Relaxed crystal structures

Pb2PoTe (P4/mmm), relaxed in r2SCAN+rVV10:
{"group": "P4/mmm", "cell": {"a": 4.636, "c": 6.555}, "sites": [["Pb", "1a", 0, 0, 0], ["Pb", "1d", 0.5, 0.5, 0.5], ["Te", "1c", 0.5, 0.5, 0], ["Po", "1b", 0, 0, 0.5]]}

LaPbSbTe (P4/mmm), relaxed in r2SCAN+rVV10:
{"group": "P4/mmm", "cell": {"a": 4.609, "c": 6.531}, "sites": [["Pb", "1a", 0, 0, 0], ["La", "1d", 0.5, 0.5, 0.5], ["Te", "1c", 0.5, 0.5, 0], ["Sb", "1b", 0, 0, 0.5]]}

CaPbPoTe (P4/mmm), relaxed in r2SCAN+rVV10:
{"group": "P4/mmm", "cell": {"a": 4.597, "c": 6.512}, "sites": [["Ca", "1a", 0, 0, 0], ["Pb", "1d", 0.5, 0.5, 0.5], ["Te", "1c", 0.5, 0.5, 0], ["Po", "1b", 0, 0, 0.5]]}

Pb3Bi2Te6 (R-3m), relaxed in r2SCAN+rVV10:
{"group": "R-3m", "cell": {"a": 4.496, "c": 65.055}, "sites": [["Pb", "3a", 0, 0, 0], ["Pb", "6c", 0, 0, 0.7258], ["Bi", "6c", 0, 0, 0.4526], ["Te", "6c", 0, 0, 0.3628], ["Te", "6c", 0, 0, 0.0885], ["Te", "6c", 0, 0, 0.8113]]}

PbTe (Fm-3m), relaxed in PBEsol:
{"group": "Fm-3m", "cell": {"a": 6.442}, "sites": [["Pb", "4a", 0, 0, 0], ["Te", "4b", 0.5, 0.5, 0.5]]}

AgPb2SbTe4 (Cmmm), relaxed in r2SCAN+rVV10:
{"group": "Cmmm", "cell": {"a": 12.559, "b": 8.892, "c": 4.458}, "sites": [["Ag", "2a", 0, 0, 0], ["Sb", "2b", 0.5, 0, 0], ["Pb", "4f", 0.25, 0.25, 0.5], ["Te", "4g", 0.247, 0, 0], ["Te", "4j", 0, 0.2477, 0.5]]}

PbPtTe (P213), relaxed in r2SCAN+rVV10:
{"group": "P2_13", "cell": {"a": 6.635}, "sites": [["Pt", "4a", 0.0075, 0.0075, 0.0075], ["Pb", "4a", 0.3674, 0.3674, 0.3674], ["Te", "4a", 0.6285, 0.6285, 0.6285]]}

Pb2PoTe (R-3m), relaxed in r2SCAN+rVV10:
{"group": "R-3m", "cell": {"a": 4.634, "c": 22.708}, "sites": [["Te", "3a", 0, 0, 0], ["Po", "3b", 0, 0, 0.5], ["Pb", "6c", 0, 0, 0.252]]}
